Relaxed structures from a DFT study of these cases:
- N on O's site with added H near the interface of amorphous SiO2 on amorphous InGaZnO4 (model 2)
- N on O's site near the interface of amorphous SiO2 on amorphous InGaZnO4 (model 2)

They can include metastable forms and reference structures, such as a clean host or a free molecule. Learned potentials proposed many of the starting structures, and made any amorphous part.

A periodic cell (Ga20HIn20NO149Si35Zn20, charge +3, net moment 1 μB), relaxed in r2SCAN:
246
Lattice="11 0 0 0 11 0 0 0 26.7144" pbc="T T T"
In 10.997 8.993 0.026
In 8.444 5.822 0.13
Zn 9.046 1.121 0.231
O 7.016 1.458 0.155
O 3.513 8.98 0.155
O 7.256 3.958 0.55
Zn 10.761 3.488 0.577
O 6.708 6.903 0.765
Zn 5.897 0.175 0.928
O 6.759 9.465 0.915
O 9.745 10.489 0.979
Ga 2.559 10.449 1.092
Zn 2.663 7.486 1.222
O 9.721 7.726 1.231
Zn 2.401 2.48 1.711
O 3.953 6.176 1.732
O 9.613 2.382 1.839
O 1.454 9.109 1.823
O 4.25 10.983 1.777
O 1.076 4.021 1.984
O 9.114 5.282 2.109
O 1.646 0.782 2.152
In 8.476 9.152 2.216
Zn 10.724 6.542 2.342
Zn 10.596 0.623 2.423
In 7.904 3.398 2.546
In 5.723 6.612 2.604
O 1.484 6.773 3.001
O 3.482 3.215 3.085
In 2.823 5.162 3.183
O 6.641 1.931 3.325
Ga 4.601 10.174 3.425
O 7.475 7.581 3.46
O 8.973 10.701 3.522
Ga 1.682 8.537 3.628
In 0.023 3.455 3.669
O 6.767 5.015 3.653
O 3.581 8.664 3.747
Ga 8.511 5.938 3.821
O 6.388 10.098 3.799
Zn 4.868 2.297 4.008
Zn 1.96 0.745 4.219
Ga 7.415 0.584 4.348
O 0.185 1.527 4.27
O 9.168 4.015 4.378
O 10.053 6.75 4.419
O 3.902 0.533 4.46
O 4.445 6.161 4.492
O 0.988 9.913 4.665
O 1.537 4.541 5.06
Zn 6.933 8.61 5.136
Zn 10.121 10.962 5.125
Ga 5.787 5.08 5.337
Ga 3.757 7.619 5.509
O 8.649 1.232 5.605
O 4.651 3.541 5.643
O 1.837 7.679 5.633
Ga 2.804 3.49 6.026
In 0.314 6.215 5.979
O 5.053 8.917 6.029
O 6.174 0.917 6.222
O 2.406 1.681 6.229
O 6.702 6.715 6.177
O 8.36 9.487 6.154
In 9.026 3.139 6.322
O 7.107 4.215 6.435
Ga 1.167 9.374 6.511
In 4.334 10.993 6.47
O 10.984 10.833 6.93
O 9.651 5.22 7.015
Zn 7.834 0.304 7.221
Zn 6.108 2.665 7.191
O 3.992 6.608 7.182
Ga 0.908 1.363 7.306
Ga 7.849 5.781 7.298
O 2.745 9.852 7.319
O 10.868 2.866 7.352
Zn 5.605 7.681 7.536
Ga 9.205 8.836 7.604
O 0.006 8.297 7.653
O 2.764 3.939 7.819
O 7.985 2.199 8.067
Ga 2.961 5.7 8.35
O 1.115 6.032 8.346
Zn 10.981 4.441 8.413
O 8.53 7.296 8.372
O 4.534 0.598 8.6
Zn 3.367 2.352 8.792
O 8.41 10.09 8.801
O 1.718 1.237 8.979
O 5.424 3.128 8.974
O 7.1 5.419 9.066
O 5.459 8.659 9.12
In 3.637 9.73 9.193
Ga 0.673 7.665 9.378
Ga 8.623 2.667 9.685
O 2.532 7.913 9.825
Ga 5.624 4.711 9.878
Ga 8.705 6.151 9.858
O 10.027 1.541 9.973
O 9.476 4.366 9.954
O 3.883 5.503 10.021
Zn 9.82 10.651 10.059
In 7.092 9.101 10.245
Ga 0.769 1.998 10.308
In 5.396 1.448 10.371
O 0.131 9.238 10.467
O 10.523 6.694 10.643
O 1.257 3.769 10.671
O 3.675 2.533 10.819
O 7.443 2.184 11.074
O 7.952 7.281 11.136
O 3.455 10.554 11.106
Ga 3.519 7.207 11.287
O 6.074 10.696 11.346
Ga 2.987 4.103 11.417
Zn 10.872 4.864 11.392
O 8.678 9.911 11.58
O 5.898 4.828 11.727
In 1.562 10.065 11.759
O 0.768 1.032 11.866
O 5.203 7.875 11.914
In 9.697 8.149 12.195
O 2.719 5.819 12.311
In 7.618 0.485 12.517
Zn 7.089 3.526 12.531
O 2.702 8.406 12.628
In 6.696 6.544 12.682
In 4.525 9.756 12.74
O 10.749 3.748 13.229
O 8.296 4.919 13.228
O 2.942 3.458 13.296
In 1.371 2.127 13.424
O 6.215 2.074 13.425
O 10.558 6.322 13.463
Zn 1.367 7.186 13.483
O 0.259 9.088 13.47
O 8.113 7.836 13.744
Si 9.803 4.915 13.842
O 2.174 10.938 13.817
O 8.882 0.757 14.046
In 3.537 5.189 14.203
O 5.722 10.701 14.2
O 5.41 6.178 14.429
Si 1.082 10.017 14.575
Si 5.707 1.246 14.714
O 2.252 6.55 15.186
Si 9.447 0.028 15.335
O 0.074 0.065 15.291
O 4.213 1.633 15.253
Si 8.236 8.115 15.329
O 1.638 2.425 15.53
O 8.801 3.356 15.587
O 4.2 8.244 15.593
O 8.902 9.539 15.608
N 9.448 4.528 15.674
O 1.681 9.059 15.717
Si 5.401 7.169 15.754
O 6.703 1.68 15.956
H 1.069 1.792 16.012
O 6.761 7.967 15.972
O 9.146 7.005 16.102
Si 2.685 7.863 16.083
Si 3.206 2.459 16.155
O 3.733 4.036 16.215
O 9.142 0.936 16.647
Si 8.091 2.125 16.618
O 5.051 6.179 16.978
Si 9.222 5.757 17.099
Si 4.51 4.772 17.522
O 2.958 1.918 17.611
O 2.69 7.623 17.654
O 7.859 5.298 17.801
O 5.729 3.844 17.984
O 8.031 2.724 18.086
O 10.364 5.969 18.187
O 0.652 0.803 18.429
Si 7.218 4.017 18.604
O 3.489 4.923 18.722
Si 1.921 1.768 18.855
Si 2.506 7.95 19.232
O 1.337 3.205 19.28
O 9.819 9.756 19.263
O 2.903 9.477 19.529
Si 10.769 0.051 19.604
O 0.994 7.516 19.573
Si 10.757 6.502 19.715
O 2.861 1.093 19.967
O 7.318 4.082 20.184
O 3.466 7.065 20.162
Si 3.674 5.481 20.261
O 9.819 1.129 20.364
O 9.598 7.399 20.403
O 0.078 5.147 20.542
Si 9.213 8.971 20.61
Si 2.5 10.638 20.594
Si 1.183 3.965 20.718
O 0.899 10.573 20.669
O 5.154 5.284 20.783
O 7.625 9.029 20.96
O 2.578 4.688 21.123
Si 6.404 4.539 21.464
Si 9.308 0.569 21.817
O 0.889 2.797 21.782
O 9.758 9.958 21.828
O 7.688 0.517 21.888
O 3.134 10.556 22.038
Si 7.161 9.99 22.224
O 5.838 3.259 22.255
O 5.571 9.843 22.308
O 7.231 5.558 22.353
O 9.97 1.467 22.975
Si 4.371 10.612 23.06
Si 0.395 2.213 23.207
O 4.909 1.087 23.422
O 9.563 4.988 23.411
O 8.81 7.422 23.387
Si 5.31 2.627 23.635
Si 8.228 5.914 23.578
O 7.782 9.729 23.705
O 1.35 1.184 24.034
O 3.946 3.346 24.193
O 0.414 3.451 24.222
O 0.916 5.973 24.268
Si 8.838 8.696 24.39
O 3.863 9.903 24.407
Si 10.738 4.876 24.494
O 6.471 2.85 24.756
O 3.189 7.319 24.788
O 10.277 9.219 24.826
O 7.555 5.675 24.994
Si 2.035 6.339 25.38
O 5.562 8.28 25.444
Si 3.981 8.618 25.369
Si 1.212 1.222 25.663
Si 3.463 3.501 25.726
O 8.141 8.223 25.805
O 2.735 4.93 25.921
O 10.228 4.889 26.054
O 10.798 1.794 26.213
O 2.393 2.319 26.258
O 1.537 10.759 26.265
Si 6.386 2.921 26.378
Si 6.71 8.236 26.548
O 1.287 7.112 26.594
O 4.769 3.166 26.682

A periodic cell (Ga20HIn20NO149Si35Zn20, charge +3, net moment 1 μB), relaxed in r2SCAN:
246
Lattice="11 0 0 0 11 0 0 0 26.7144" pbc="T T T"
In 10.987 9.031 0.033
In 8.429 5.82 0.109
Zn 9.032 1.171 0.239
O 7.006 1.474 0.193
O 3.531 9.015 0.163
Zn 10.765 3.525 0.593
O 7.267 3.967 0.556
O 6.713 6.91 0.754
Zn 5.877 0.167 0.909
O 6.761 9.476 0.909
O 9.732 10.541 0.987
Ga 2.558 10.479 1.084
Zn 2.659 7.522 1.212
O 9.728 7.799 1.266
Zn 2.393 2.527 1.709
O 3.949 6.215 1.718
O 4.231 0.044 1.781
O 1.45 9.148 1.813
O 9.622 2.431 1.87
O 1.072 4.069 2.001
O 1.618 0.825 2.136
O 9.112 5.338 2.111
In 8.481 9.231 2.23
Zn 10.723 6.577 2.33
Zn 10.582 0.684 2.424
In 7.921 3.461 2.576
In 5.723 6.666 2.583
O 1.479 6.811 2.993
O 3.455 3.259 3.103
In 2.823 5.213 3.181
O 6.642 2.035 3.387
O 7.471 7.662 3.442
Ga 4.593 10.255 3.438
O 8.972 10.809 3.54
O 6.779 5.089 3.643
Ga 1.656 8.573 3.615
In 0.038 3.518 3.706
O 3.56 8.745 3.731
Ga 8.513 6.017 3.822
O 6.386 10.209 3.783
Zn 4.862 2.384 4.022
Zn 1.957 0.754 4.143
O 0.252 1.605 4.349
Ga 7.416 0.682 4.397
O 9.191 4.085 4.412
O 10.044 6.823 4.447
O 3.866 0.615 4.471
O 4.455 6.239 4.451
O 0.963 9.965 4.633
Zn 10.117 0.068 5.139
O 1.532 4.599 5.104
Zn 6.932 8.705 5.096
Ga 5.79 5.166 5.319
Ga 3.757 7.711 5.454
O 1.825 7.733 5.614
O 8.663 1.344 5.661
O 4.638 3.645 5.654
In 0.26 6.285 6.046
O 5.048 9.022 5.985
Ga 2.817 3.587 6.06
O 6.728 6.793 6.123
O 8.329 9.59 6.136
O 6.178 1.001 6.239
In 9.076 3.253 6.404
O 7.107 4.282 6.397
In 4.316 0.085 6.477
O 2.537 1.782 6.454
Ga 1.15 9.409 6.466
O 10.986 10.87 6.931
O 9.641 5.273 7.1
O 4.044 6.694 7.083
Zn 6.139 2.758 7.18
Zn 7.838 0.429 7.258
Ga 7.857 5.85 7.257
O 2.708 9.918 7.298
Ga 0.941 1.351 7.354
O 10.917 2.874 7.401
Zn 5.65 7.778 7.464
O 10.942 8.334 7.582
Ga 9.146 8.912 7.583
O 2.713 4.117 7.873
O 8.025 2.339 8.158
Ga 3.011 5.968 8.345
O 1.131 6.134 8.275
Zn 0.701 4.256 8.365
O 8.443 7.398 8.375
O 4.496 0.61 8.592
Zn 3.329 2.392 8.732
O 8.372 10.184 8.788
O 5.369 3.166 8.924
O 7.102 5.419 8.989
O 1.652 1.307 9.075
O 5.431 8.687 9.075
In 3.609 9.732 9.163
Ga 0.615 7.747 9.298
O 2.49 7.899 9.713
Ga 8.547 2.769 9.839
Ga 5.604 4.754 9.811
Ga 8.621 6.191 9.838
O 4.007 5.73 9.917
Zn 9.737 10.75 10.073
O 9.947 1.637 10.177
In 7.031 9.161 10.218
In 5.345 1.442 10.327
O 0.064 9.316 10.405
Ga 0.713 1.984 10.469
O 10.458 6.8 10.531
O 1.159 3.83 10.586
O 9.12 4.459 10.561
O 3.66 2.594 10.74
O 7.283 2.155 11.113
O 7.878 7.334 11.11
O 3.411 10.525 11.074
Ga 3.519 7.146 11.217
Zn 10.908 5.06 11.324
O 5.98 10.693 11.341
Ga 2.841 3.952 11.551
O 8.602 9.953 11.565
O 5.947 4.892 11.665
In 1.531 10.017 11.707
O 5.141 7.939 11.904
O 0.885 1 11.985
H 8.667 4.561 12.075
In 9.653 8.219 12.088
O 2.788 5.7 12.279
O 2.605 8.273 12.48
In 7.473 0.456 12.569
Zn 6.738 3.446 12.559
In 6.589 6.637 12.639
In 4.384 9.758 12.784
O 8.434 4.598 13.078
O 2.869 3.307 13.301
O 10.714 5.861 13.263
Zn 1.392 7.01 13.411
O 0.233 8.841 13.447
O 10.715 3.244 13.469
O 6.117 2.03 13.563
O 8.229 7.634 13.695
In 1.305 1.874 13.776
O 2.276 10.604 13.796
Si 9.939 4.543 13.871
O 8.801 0.699 14.028
O 5.717 10.626 14.19
In 3.5 4.989 14.27
O 5.39 6.08 14.37
Si 1.077 9.791 14.53
Si 5.654 1.133 14.83
O 0.079 10.958 15.046
O 2.235 6.425 15.164
Si 8.278 8.009 15.275
Si 9.459 10.955 15.256
O 4.174 1.462 15.37
O 4.17 8.127 15.545
O 8.941 9.443 15.515
O 1.686 2.481 15.642
O 8.648 3.312 15.612
N 9.419 4.409 15.674
Si 5.402 7.077 15.695
O 1.588 8.878 15.743
O 6.76 7.908 15.82
O 6.708 1.5 16.041
O 9.147 6.907 16.098
Si 2.666 7.731 16.078
Si 3.154 2.385 16.214
O 3.877 3.937 16.203
O 9.214 0.85 16.59
Si 8.105 1.991 16.653
O 5.151 6.095 16.944
Si 9.269 5.671 17.11
Si 4.602 4.686 17.509
O 2.742 7.534 17.65
O 3.086 1.934 17.733
O 7.945 5.175 17.846
O 5.806 3.768 18.023
O 8.08 2.581 18.127
O 10.421 5.945 18.17
O 0.691 0.74 18.436
Si 7.292 3.897 18.643
O 3.553 4.886 18.68
Si 1.938 1.737 18.853
Si 2.549 7.91 19.222
O 1.319 3.165 19.282
O 9.802 9.736 19.261
O 2.962 9.437 19.511
O 1.024 7.515 19.551
Si 10.804 10.996 19.598
Si 10.798 6.49 19.705
O 2.816 1.061 20.029
O 7.387 3.986 20.224
Si 3.724 5.429 20.221
O 3.49 7.013 20.158
O 9.889 1.094 20.378
O 9.625 7.375 20.392
O 0.132 5.149 20.544
Si 9.225 8.944 20.612
O 0.911 10.434 20.648
Si 2.507 10.576 20.588
Si 1.216 3.942 20.704
O 5.216 5.244 20.723
O 7.637 8.999 20.972
O 2.637 4.628 21.088
Si 6.443 4.513 21.455
Si 9.344 0.543 21.817
O 0.903 2.811 21.803
O 9.768 9.926 21.84
O 7.721 0.503 21.873
O 3.131 10.479 22.041
Si 7.179 9.985 22.219
O 5.849 3.271 22.283
O 7.254 5.563 22.327
O 5.588 9.857 22.307
O 9.99 1.449 22.983
Si 4.372 10.61 23.048
Si 0.401 2.221 23.214
O 4.877 1.101 23.395
O 9.57 4.992 23.412
O 8.827 7.425 23.389
Si 5.299 2.628 23.644
Si 8.235 5.918 23.563
O 7.785 9.729 23.711
O 1.361 1.204 24.053
O 3.945 3.359 24.212
O 0.405 3.454 24.241
O 0.921 5.982 24.273
Si 8.849 8.702 24.387
O 3.887 9.927 24.42
Si 10.742 4.886 24.495
O 6.455 2.827 24.779
O 3.188 7.344 24.803
O 10.281 9.238 24.83
O 7.546 5.674 24.972
Si 2.032 6.361 25.387
O 5.57 8.286 25.446
Si 3.992 8.639 25.375
Si 1.209 1.252 25.677
Si 3.464 3.527 25.74
O 8.156 8.219 25.805
O 2.733 4.955 25.934
O 10.228 4.913 26.058
O 10.798 1.823 26.241
O 2.392 2.346 26.28
O 1.531 10.784 26.27
Si 6.378 2.932 26.398
Si 6.724 8.246 26.542
O 1.279 7.137 26.597
O 4.766 3.198 26.706

A periodic cell (Ga20HIn20NO149Si35Zn20, charge +3, net moment 1 μB), relaxed in r2SCAN:
246
Lattice="11 0 0 0 11 0 0 0 26.7144" pbc="T T T"
In 10.986 8.999 0.022
In 8.438 5.837 0.133
O 3.501 8.997 0.139
Zn 9.035 1.129 0.23
O 7.009 1.471 0.178
Zn 10.755 3.495 0.568
O 7.241 3.973 0.563
O 6.694 6.915 0.761
Zn 5.882 0.181 0.925
O 6.744 9.474 0.917
O 9.733 10.497 0.983
Ga 2.546 10.457 1.086
Zn 2.656 7.501 1.21
O 9.708 7.736 1.229
Zn 2.388 2.483 1.707
O 3.934 6.189 1.729
O 1.446 9.113 1.818
O 4.233 10.997 1.776
O 9.61 2.398 1.851
O 1.067 4.031 1.978
O 9.105 5.294 2.112
O 1.629 0.786 2.155
In 8.464 9.166 2.213
Zn 10.711 6.553 2.337
Zn 10.584 0.63 2.421
In 7.891 3.409 2.549
In 5.707 6.624 2.596
O 1.463 6.779 3.011
O 3.46 3.22 3.088
In 2.803 5.168 3.173
O 6.627 1.949 3.339
Ga 4.58 10.192 3.425
O 7.456 7.598 3.453
O 8.955 10.717 3.525
In 10.995 3.459 3.649
O 6.75 5.028 3.647
Ga 1.666 8.546 3.623
O 3.563 8.68 3.747
Ga 8.491 5.955 3.816
O 6.365 10.119 3.806
Zn 4.852 2.314 4.006
Zn 1.94 0.752 4.219
O 0.176 1.542 4.28
Ga 7.399 0.598 4.356
O 9.154 4.03 4.382
O 10.025 6.777 4.418
O 3.876 0.552 4.464
O 4.424 6.169 4.486
O 0.969 9.923 4.659
O 1.514 4.542 5.055
Zn 6.916 8.626 5.128
Zn 10.105 10.986 5.125
Ga 5.766 5.086 5.327
Ga 3.74 7.627 5.503
O 8.632 1.25 5.615
O 4.626 3.552 5.644
O 1.821 7.688 5.633
Ga 2.776 3.49 6.022
In 0.298 6.218 5.953
O 5.034 8.926 6.025
O 6.162 0.932 6.232
O 6.684 6.721 6.153
O 8.328 9.514 6.157
O 2.388 1.684 6.287
In 9.018 3.153 6.33
O 7.096 4.22 6.424
Ga 1.15 9.39 6.5
In 4.319 10.998 6.463
O 10.957 10.844 6.933
O 9.645 5.232 7.006
Zn 7.82 0.331 7.233
Zn 6.104 2.677 7.187
O 3.978 6.619 7.18
Ga 7.845 5.798 7.267
O 2.722 9.862 7.318
Ga 0.87 1.369 7.356
O 10.834 2.871 7.387
Zn 5.601 7.685 7.522
O 10.989 8.318 7.636
Ga 9.189 8.87 7.599
O 2.723 3.948 7.815
O 8.013 2.217 8.113
Ga 2.937 5.705 8.332
O 8.519 7.316 8.333
Zn 10.959 4.457 8.421
O 1.096 6.048 8.361
O 4.497 0.608 8.573
Zn 3.296 2.32 8.738
O 8.398 10.116 8.81
O 5.406 3.15 8.945
O 1.623 1.246 9.049
O 7.082 5.451 9.028
O 5.449 8.676 9.095
In 3.632 9.733 9.184
Ga 0.667 7.711 9.337
Ga 8.626 2.713 9.741
Ga 5.614 4.731 9.833
Ga 8.672 6.19 9.828
O 2.502 7.952 9.841
O 9.472 4.436 9.982
O 3.86 5.521 10.005
Zn 9.777 10.737 10.056
O 10.013 1.614 10.207
In 5.369 1.466 10.327
In 7.045 9.143 10.259
O 0.089 9.312 10.438
Ga 0.793 2.011 10.474
O 10.503 6.81 10.604
O 3.606 2.504 10.717
O 1.222 3.803 10.79
O 7.377 2.224 11.078
O 7.937 7.325 11.105
O 3.473 10.546 11.105
Ga 3.536 7.179 11.281
O 6.044 10.734 11.341
Ga 3.016 4.104 11.383
Zn 10.929 5.048 11.364
O 8.633 9.979 11.587
O 5.864 4.876 11.673
In 1.591 9.987 11.699
O 5.233 7.891 11.887
O 0.959 1.008 12.002
In 9.696 8.251 12.092
O 2.714 5.796 12.323
In 7.559 0.529 12.544
Zn 6.931 3.537 12.531
O 2.731 8.354 12.592
In 6.714 6.554 12.672
In 4.501 9.73 12.773
O 3.289 3.4 13.138
O 8.173 4.893 13.259
O 10.707 5.816 13.282
O 10.319 3.275 13.422
Zn 1.416 7.044 13.446
O 0.318 8.891 13.448
In 1.994 1.801 13.543
O 6.242 2.073 13.518
H 9.831 2.433 13.591
O 8.293 7.736 13.7
O 2.362 10.664 13.846
Si 9.662 4.708 13.858
O 8.981 0.891 13.956
In 3.575 5.084 14.233
O 5.762 10.691 14.187
O 5.421 6.177 14.393
Si 1.131 9.851 14.558
Si 5.712 1.213 14.785
O 0.138 10.981 15.114
Si 9.531 0.081 15.23
O 2.279 6.466 15.181
O 4.209 1.587 15.276
O 1.808 2.71 15.334
Si 8.299 8.133 15.27
O 8.898 9.607 15.446
O 4.195 8.197 15.599
O 8.619 3.424 15.668
N 9.382 4.529 15.706
Si 5.44 7.162 15.717
O 6.782 8.019 15.813
O 1.631 8.922 15.761
O 6.725 1.576 16.034
Si 3.178 2.528 16.122
O 9.153 7.051 16.148
Si 2.696 7.768 16.103
O 3.94 4.035 16.204
O 9.241 0.969 16.556
Si 8.11 2.081 16.67
O 5.213 6.184 16.979
Si 9.267 5.785 17.133
Si 4.649 4.773 17.52
O 2.945 1.98 17.581
O 2.736 7.548 17.675
O 7.97 5.263 17.903
O 5.839 3.84 18.04
O 8.091 2.642 18.154
O 10.449 6.016 18.171
O 0.633 0.774 18.401
Si 7.32 3.967 18.674
O 3.572 4.927 18.675
Si 1.887 1.77 18.781
Si 2.558 7.931 19.247
O 1.294 3.193 19.255
O 9.804 9.747 19.258
O 2.972 9.458 19.521
Si 10.783 0.027 19.586
O 1.038 7.544 19.605
Si 10.808 6.519 19.721
O 2.831 1.091 19.901
Si 3.723 5.446 20.226
O 3.504 7.033 20.179
O 7.403 4.025 20.256
O 9.853 1.113 20.364
O 9.627 7.393 20.405
O 0.121 5.161 20.543
Si 2.518 10.641 20.546
Si 9.225 8.961 20.611
O 0.919 10.512 20.628
Si 1.204 3.951 20.691
O 5.206 5.241 20.743
O 7.636 9.012 20.965
O 2.625 4.636 21.069
Si 6.432 4.514 21.479
Si 9.326 0.559 21.809
O 0.904 2.807 21.783
O 9.772 9.947 21.83
O 7.704 0.511 21.87
O 3.15 10.61 21.998
Si 7.166 9.99 22.213
O 5.841 3.248 22.276
O 5.574 9.852 22.292
O 7.212 5.564 22.377
O 9.979 1.464 22.969
Si 4.368 10.618 23.038
Si 0.399 2.219 23.198
O 9.549 4.989 23.417
O 8.808 7.426 23.396
O 4.919 1.076 23.455
Si 8.22 5.921 23.588
Si 5.308 2.62 23.652
O 7.776 9.736 23.701
O 1.35 1.192 24.036
O 3.941 3.339 24.204
O 0.402 3.45 24.225
O 0.908 5.973 24.269
Si 8.831 8.707 24.389
O 3.834 9.885 24.365
Si 10.729 4.876 24.492
O 6.465 2.858 24.776
O 3.186 7.309 24.796
O 10.269 9.233 24.827
O 7.548 5.688 25.006
Si 2.025 6.336 25.382
O 5.553 8.3 25.439
Si 3.969 8.623 25.353
Si 1.199 1.228 25.661
Si 3.453 3.501 25.733
O 8.132 8.242 25.807
O 2.72 4.927 25.928
O 10.22 4.896 26.055
O 10.785 1.798 26.218
O 2.382 2.318 26.267
O 1.518 10.764 26.266
Si 6.374 2.932 26.394
Si 6.699 8.248 26.544
O 1.276 7.115 26.594
O 4.755 3.169 26.697

A periodic cell (Ga20HIn20NO149Si35Zn20, charge +3, net moment 1 μB), relaxed in r2SCAN:
246
Lattice="11 0 0 0 11 0 0 0 26.7144" pbc="T T T"
In 10.986 8.986 0.013
In 8.438 5.825 0.126
O 3.498 8.975 0.134
Zn 9.041 1.117 0.228
O 7.015 1.459 0.168
Zn 10.767 3.485 0.559
O 7.243 3.959 0.559
O 6.691 6.898 0.761
Zn 5.891 0.17 0.918
O 6.747 9.459 0.909
O 9.737 10.484 0.977
Ga 2.553 10.436 1.082
Zn 2.657 7.481 1.205
O 9.71 7.724 1.22
Zn 2.406 2.462 1.708
O 3.942 6.176 1.732
O 9.626 2.385 1.849
O 1.452 9.093 1.817
O 4.245 10.968 1.769
O 1.085 4.011 1.966
O 1.645 0.766 2.15
O 9.114 5.28 2.1
In 8.464 9.151 2.208
Zn 10.719 6.547 2.327
Zn 10.597 0.605 2.418
In 7.904 3.397 2.542
In 5.714 6.611 2.605
O 1.47 6.762 3.015
O 3.474 3.203 3.094
In 2.814 5.151 3.169
O 6.644 1.931 3.323
Ga 4.602 10.166 3.418
O 7.466 7.582 3.45
O 8.969 10.695 3.519
In 0.005 3.424 3.626
Ga 1.681 8.53 3.622
O 6.767 5.014 3.652
Ga 8.505 5.94 3.806
O 3.578 8.659 3.752
O 6.389 10.097 3.797
Zn 4.875 2.298 4.002
Zn 1.962 0.732 4.219
O 0.192 1.513 4.269
Ga 7.413 0.587 4.354
O 9.177 4.019 4.371
O 10.033 6.776 4.398
O 3.904 0.531 4.452
O 4.448 6.153 4.498
O 0.992 9.897 4.668
O 1.537 4.525 5.034
Zn 6.951 8.61 5.136
Zn 10.121 10.945 5.116
Ga 5.801 5.082 5.342
Ga 3.76 7.614 5.511
O 8.665 1.236 5.599
O 4.667 3.538 5.643
O 1.832 7.659 5.65
In 0.314 6.181 5.907
Ga 2.811 3.487 6
O 5.066 8.908 6.018
O 6.2 0.915 6.199
O 2.41 1.685 6.24
O 6.724 6.722 6.174
O 8.382 9.481 6.164
In 9.047 3.14 6.321
O 7.133 4.223 6.44
In 4.363 10.98 6.447
Ga 1.173 9.363 6.52
O 10.979 10.827 6.917
O 9.692 5.212 6.986
Zn 7.856 0.304 7.214
Zn 6.13 2.664 7.181
O 3.999 6.617 7.192
Ga 0.901 1.352 7.305
Ga 7.893 5.799 7.282
O 2.762 9.857 7.29
O 10.87 2.858 7.371
Zn 5.62 7.678 7.538
Ga 9.245 8.856 7.62
O 0.046 8.342 7.724
O 2.751 3.956 7.79
O 8.008 2.188 8.076
Ga 2.954 5.707 8.343
Zn 0.032 4.436 8.418
O 1.121 6.048 8.428
O 8.631 7.279 8.357
O 4.536 0.639 8.55
Zn 3.333 2.336 8.716
O 8.415 10.095 8.807
O 1.691 1.19 8.985
O 5.47 3.169 8.955
O 7.057 5.536 9.033
O 5.452 8.716 9.085
In 3.626 9.779 9.173
Ga 0.681 7.663 9.428
Ga 8.614 2.683 9.701
O 9.424 4.414 9.928
Ga 5.635 4.746 9.857
Ga 8.674 6.184 9.869
O 2.525 7.983 9.857
O 3.878 5.53 10.026
O 10.04 1.6 10.056
Zn 9.792 10.722 10.056
In 5.37 1.5 10.339
Ga 0.813 2.01 10.339
In 7.045 9.163 10.258
O 1.238 3.819 10.54
O 0.087 9.269 10.518
O 3.628 2.568 10.694
O 10.551 6.702 10.799
O 7.419 2.235 11.091
O 7.964 7.357 11.123
O 3.464 10.625 11.073
Ga 2.954 4.149 11.332
Ga 3.56 7.238 11.273
O 6.05 10.768 11.333
Zn 10.814 4.796 11.362
O 8.629 10.014 11.575
O 5.943 4.895 11.693
In 1.594 10.091 11.736
O 0.86 1.079 11.914
O 5.258 7.933 11.866
In 9.704 8.303 12.109
O 2.677 5.889 12.306
Zn 7.05 3.571 12.547
In 7.559 0.553 12.559
O 2.798 8.476 12.597
In 6.713 6.597 12.684
In 4.528 9.813 12.725
O 3.054 3.468 13.109
O 10.707 3.815 13.105
O 8.281 4.956 13.292
Zn 1.539 7.205 13.441
In 1.57 2.019 13.536
O 6.232 2.139 13.505
O 0.318 8.941 13.482
O 8.232 7.818 13.732
O 2.217 10.834 13.814
Si 9.754 4.788 13.935
O 10.631 6.228 13.979
O 8.833 0.715 14.088
In 3.532 5.103 14.211
O 5.727 10.746 14.171
O 5.392 6.194 14.394
Si 1.099 9.947 14.585
Si 5.669 1.274 14.756
H 10.371 6.764 14.751
O 0.067 0 15.211
O 4.165 1.648 15.231
O 2.306 6.539 15.179
Si 8.257 8.096 15.327
O 1.692 2.732 15.395
Si 9.459 10.996 15.351
O 8.712 3.278 15.634
O 4.22 8.244 15.635
O 8.955 9.486 15.645
N 9.421 4.407 15.727
Si 5.407 7.149 15.742
O 1.675 9.007 15.751
O 6.773 7.957 15.913
O 6.658 1.61 16.032
Si 3.108 2.523 16.092
O 9.143 6.929 16.093
Si 2.712 7.834 16.114
O 3.845 4.048 16.192
O 9.13 0.864 16.681
Si 8.057 2.031 16.686
O 5.138 6.162 16.983
Si 9.228 5.687 17.133
Si 4.56 4.757 17.517
O 2.914 1.955 17.555
O 2.712 7.579 17.68
O 7.88 5.241 17.85
O 5.748 3.819 18.041
O 8.029 2.653 18.145
O 10.381 5.957 18.187
O 0.609 0.756 18.404
Si 7.232 3.96 18.656
O 3.504 4.927 18.688
Si 1.867 1.753 18.766
O 1.273 3.176 19.247
Si 2.513 7.925 19.256
O 9.796 9.723 19.268
O 2.926 9.448 19.546
Si 10.757 0.017 19.592
O 0.988 7.516 19.574
Si 10.767 6.487 19.726
O 2.817 1.082 19.887
O 7.35 4.043 20.233
Si 3.675 5.437 20.24
O 3.444 7.022 20.198
O 9.812 1.095 20.364
O 9.593 7.368 20.412
O 0.094 5.134 20.549
Si 9.204 8.941 20.616
Si 2.491 10.646 20.558
Si 1.177 3.921 20.689
O 0.892 10.531 20.652
O 5.16 5.243 20.758
O 7.614 8.997 20.965
O 2.591 4.611 21.086
Si 6.396 4.515 21.477
Si 9.301 0.54 21.814
O 0.876 2.769 21.771
O 9.747 9.928 21.836
O 7.68 0.493 21.881
O 3.133 10.625 22.006
Si 7.144 9.97 22.216
O 5.826 3.237 22.269
O 5.552 9.834 22.29
O 7.194 5.553 22.373
O 9.96 1.439 22.975
Si 4.355 10.609 23.041
Si 0.383 2.192 23.195
O 9.54 4.975 23.407
O 8.8 7.409 23.39
O 4.92 1.061 23.462
Si 5.304 2.608 23.649
Si 8.209 5.905 23.581
O 7.754 9.711 23.704
O 1.341 1.171 24.032
O 3.937 3.326 24.201
O 0.392 3.433 24.211
O 0.904 5.954 24.263
Si 8.82 8.688 24.384
O 3.824 9.868 24.364
Si 10.722 4.859 24.481
O 6.464 2.85 24.769
O 3.182 7.29 24.789
O 10.257 9.219 24.82
O 7.542 5.669 25.001
Si 3.965 8.603 25.348
Si 2.02 6.317 25.377
O 5.549 8.281 25.434
Si 1.2 1.209 25.658
Si 3.452 3.484 25.73
O 8.128 8.216 25.804
O 2.716 4.909 25.926
O 10.216 4.878 26.044
O 10.788 1.784 26.213
O 2.385 2.298 26.261
O 1.518 10.745 26.264
Si 6.377 2.92 26.388
Si 6.694 8.229 26.541
O 1.274 7.096 26.59
O 4.756 3.154 26.693
